Relaxed structures from a DFT study of these cases:
- Mg (P63/mmc)
- pseudomorphic Mg on Hf(0001)

They can include metastable forms and reference structures, such as a clean host or a free molecule. Learned potentials proposed many of the starting structures, and made any amorphous part.

Whole layers (Hf8Mg, net moment 1.6 μB), relaxed in r2SCAN+rVV10 with the first 2 atoms held:
9
Lattice="3.1861 0 0 1.5931 2.7592 0 0 0 39.6" pbc="T T F"
Hf 0 0 2
Hf 3.186 1.839 4.513
Hf 0 0 7.076
Hf 3.186 1.839 9.569
Hf 4.778 2.759 12.099
Hf 3.185 1.839 14.587
Hf 4.778 2.758 17.153
Hf 3.184 1.838 19.589
Mg 4.777 2.758 22.211

Whole layers (Hf8Mg, net moment 0.9 μB), relaxed in r2SCAN+rVV10 with the first 2 atoms held:
9
Lattice="3.1861 0 0 1.5931 2.7592 0 0 0 39.6" pbc="T T F"
Hf 0 0 2
Hf 3.186 1.839 4.513
Hf 0 0 7.076
Hf 3.186 1.839 9.569
Hf 0 0 12.1
Hf 3.186 1.839 14.585
Hf 0 0 17.156
Hf 3.186 1.839 19.59
Mg 1.593 0.92 22.244

Whole layers (Hf8Mg), relaxed in PBEsol with the first 2 atoms held:
9
Lattice="3.1596 0 0 1.5798 2.7363 0 0 0 39.2705" pbc="T T F"
Hf 0 0 1.983
Hf 3.16 1.824 4.475
Hf 0 0 7.014
Hf 3.16 1.824 9.502
Hf 0 0 12.006
Hf 3.16 1.824 14.485
Hf 0 0 17.031
Hf 3.16 1.824 19.446
Mg 1.58 0.912 22.088

Whole layers (Hf8Mg), relaxed in rev-vdW-DF2 with the first 2 atoms held:
9
Lattice="3.1784 0 0 1.5892 2.7526 0 0 0 39.5042" pbc="T T F"
Hf 0 0 1.995
Hf 3.178 1.835 4.502
Hf 0 0 7.055
Hf 3.178 1.835 9.559
Hf 0 0 12.079
Hf 3.178 1.835 14.573
Hf 0 0 17.135
Hf 3.178 1.835 19.564
Mg 1.589 0.917 22.227

Whole layers (Hf8Mg, net moment 0.5 μB), relaxed in RPBE with the first 2 atoms held:
9
Lattice="3.2338 0 0 1.6169 2.8005 0 0 0 40.1928" pbc="T T F"
Hf 0 0 2.03
Hf 3.234 1.867 4.58
Hf 0 0 7.183
Hf 3.234 1.867 9.72
Hf 0 0 12.295
Hf 3.234 1.867 14.823
Hf 0 0 17.44
Hf 3.234 1.867 19.904
Mg 1.617 0.934 22.606

Whole layers (Hf8Mg2, net moment 0.9 μB), relaxed in r2SCAN+rVV10 with the first 2 atoms held:
10
Lattice="3.1861 0 0 1.5931 2.7592 0 0 0 39.6" pbc="T T F"
Hf 0 0 2
Hf 3.186 1.839 4.513
Hf 4.779 2.759 7.076
Hf 3.185 1.839 9.57
Hf 4.777 2.758 12.099
Hf 3.183 1.838 14.588
Hf 4.775 2.757 17.161
Hf 3.182 1.837 19.597
Mg 1.588 0.917 22.239
Mg 3.182 1.837 24.869

Whole layers (Hf8Mg2, net moment 0.9 μB), relaxed in r2SCAN+rVV10 with the first 2 atoms held:
10
Lattice="3.1861 0 0 1.5931 2.7592 0 0 0 39.6" pbc="T T F"
Hf 0 0 2
Hf 3.186 1.839 4.513
Hf 0 0 7.075
Hf 3.186 1.839 9.57
Hf 0 0 12.097
Hf 3.186 1.839 14.586
Hf 0 0 17.16
Hf 3.186 1.839 19.591
Mg 1.593 0.92 22.241
Mg 0 0 24.887

Whole layers (Hf8Mg2), relaxed in PBEsol with the first 2 atoms held:
10
Lattice="3.1596 0 0 1.5798 2.7363 0 0 0 39.2705" pbc="T T F"
Hf 0 0 1.983
Hf 3.16 1.824 4.475
Hf 0 0 7.012
Hf 3.16 1.825 9.502
Hf 0.001 0 12.004
Hf 3.161 1.825 14.489
Hf 0.001 0.001 17.032
Hf 3.161 1.825 19.458
Mg 1.581 0.913 22.089
Mg 3.161 1.825 24.73

Whole layers (Hf8Mg2), relaxed in rev-vdW-DF2 with the first 2 atoms held:
10
Lattice="3.1784 0 0 1.5892 2.7526 0 0 0 39.5042" pbc="T T F"
Hf 0 0 1.995
Hf 3.178 1.835 4.502
Hf 0 0 7.055
Hf 3.178 1.835 9.56
Hf 1.589 2.752 12.078
Hf 3.178 1.835 14.576
Hf 4.767 2.752 17.137
Hf 3.177 1.834 19.577
Mg 1.588 0.917 22.221
Mg 3.178 1.835 24.88

Whole layers (Hf8Mg2, net moment 0.5 μB), relaxed in RPBE with the first 2 atoms held:
10
Lattice="3.2338 0 0 1.6169 2.8005 0 0 0 40.1928" pbc="T T F"
Hf 0 0 2.03
Hf 3.234 1.867 4.58
Hf 0 0 7.183
Hf 3.234 1.867 9.72
Hf 0 0 12.294
Hf 3.233 1.867 14.825
Hf 4.848 2.8 17.443
Hf 3.231 1.866 19.913
Mg 1.615 0.932 22.599
Mg 3.232 1.866 25.282

Whole layers (Hf8Mg3, net moment 0.9 μB), relaxed in r2SCAN+rVV10 with the first 2 atoms held:
11
Lattice="3.1861 0 0 1.5931 2.7592 0 0 0 39.6" pbc="T T F"
Hf 0 0 2
Hf 3.186 1.839 4.513
Hf 0 0 7.076
Hf 3.187 1.84 9.57
Hf 0.001 0.001 12.097
Hf 3.188 1.841 14.589
Hf 0.003 0.002 17.162
Hf 3.19 1.841 19.595
Mg 1.596 0.921 22.218
Mg 3.189 1.841 24.838
Mg 0.003 0.001 27.478

Whole layers (Hf8Mg3, net moment 0.9 μB), relaxed in r2SCAN+rVV10 with the first 2 atoms held:
11
Lattice="3.1861 0 0 1.5931 2.7592 0 0 0 39.6" pbc="T T F"
Hf 0 0 2
Hf 3.186 1.839 4.513
Hf 0 0 7.075
Hf 3.186 1.84 9.57
Hf 0.001 0.001 12.097
Hf 3.188 1.841 14.589
Hf 0.003 0.002 17.162
Hf 3.189 1.841 19.595
Mg 1.596 0.921 22.219
Mg 3.188 1.84 24.823
Mg 1.594 0.92 27.45

Whole layers (Hf8Mg3), relaxed in PBEsol with the first 2 atoms held:
11
Lattice="3.1596 0 0 1.5798 2.7363 0 0 0 39.2705" pbc="T T F"
Hf 0 0 1.983
Hf 3.16 1.824 4.475
Hf 0 0 7.013
Hf 3.159 1.824 9.503
Hf 0 0 12.004
Hf 3.16 1.824 14.492
Hf 1.58 2.736 17.033
Hf 3.16 1.824 19.459
Mg 1.58 0.912 22.072
Mg 3.16 1.823 24.69
Mg 1.58 0.911 27.333

Whole layers (Hf8Mg3), relaxed in rev-vdW-DF2 with the first 2 atoms held:
11
Lattice="3.1784 0 0 1.5892 2.7526 0 0 0 39.5042" pbc="T T F"
Hf 0 0 1.995
Hf 3.178 1.835 4.502
Hf 0 0 7.055
Hf 3.178 1.835 9.56
Hf 0 0 12.077
Hf 3.179 1.835 14.579
Hf 0.001 0 17.137
Hf 3.179 1.835 19.577
Mg 1.59 0.918 22.203
Mg 3.178 1.835 24.826
Mg 1.589 0.917 27.493

Whole layers (Hf8Mg3, net moment 0.5 μB), relaxed in RPBE with the first 2 atoms held:
11
Lattice="3.2338 0 0 1.6169 2.8005 0 0 0 40.1928" pbc="T T F"
Hf 0 0 2.03
Hf 3.234 1.867 4.58
Hf 0 0 7.183
Hf 3.233 1.867 9.72
Hf 0 0 12.293
Hf 3.234 1.867 14.826
Hf 0.003 0.002 17.443
Hf 3.237 1.869 19.912
Mg 1.619 0.935 22.578
Mg 3.235 1.868 25.23
Mg 1.617 0.933 27.913

Whole layers (Hf8Mg, net moment 1.7 μB), relaxed in r2SCAN+rVV10 with the first 2 atoms held:
9
Lattice="3.1861 0 0 1.5931 2.7592 0 0 0 39.6" pbc="T T F"
Hf 0 0 2
Hf 3.186 1.839 4.513
Hf 4.778 2.759 7.074
Hf 3.184 1.838 9.576
Hf 4.776 2.757 12.077
Hf 3.182 1.837 14.64
Hf 4.775 2.757 17.072
Mg 3.182 1.837 19.744
Hf 4.774 2.756 22.394

Whole layers (Hf8Mg, net moment 1.9 μB), relaxed in r2SCAN+rVV10 with the first 2 atoms held:
9
Lattice="3.1861 0 0 1.5931 2.7592 0 0 0 39.6" pbc="T T F"
Hf 0 0 2
Hf 3.186 1.839 4.513
Hf 0 0 7.074
Hf 3.186 1.839 9.576
Hf 0 0 12.076
Hf 3.186 1.839 14.636
Hf 0 0 17.061
Mg 3.186 1.839 19.704
Hf 1.593 0.92 22.315

Whole layers (Hf8Mg, net moment 0.7 μB), relaxed in PBEsol with the first 2 atoms held:
9
Lattice="3.1596 0 0 1.5798 2.7363 0 0 0 39.2705" pbc="T T F"
Hf 0 0 1.983
Hf 3.16 1.824 4.475
Hf 0 0 7.016
Hf 3.16 1.824 9.505
Hf 0 0 11.996
Hf 3.16 1.824 14.532
Hf 0 0 16.947
Mg 3.16 1.824 19.589
Hf 1.58 0.912 22.178

Whole layers (Hf8Mg, net moment 0.7 μB), relaxed in rev-vdW-DF2 with the first 2 atoms held:
9
Lattice="3.1784 0 0 1.5892 2.7526 0 0 0 39.5042" pbc="T T F"
Hf 0 0 1.995
Hf 3.178 1.835 4.502
Hf 0 0 7.057
Hf 3.178 1.835 9.563
Hf 0 0 12.068
Hf 3.178 1.835 14.621
Hf 0 0 17.05
Mg 3.178 1.835 19.7
Hf 1.589 0.917 22.296

Whole layers (Hf8Mg, net moment 1.4 μB), relaxed in RPBE with the first 2 atoms held:
9
Lattice="3.2338 0 0 1.6169 2.8005 0 0 0 40.1928" pbc="T T F"
Hf 0 0 2.03
Hf 3.234 1.867 4.58
Hf 0 0 7.18
Hf 3.234 1.867 9.728
Hf 0 0 12.271
Hf 3.234 1.867 14.878
Hf 0 0 17.338
Mg 3.234 1.867 20.029
Hf 1.617 0.933 22.669
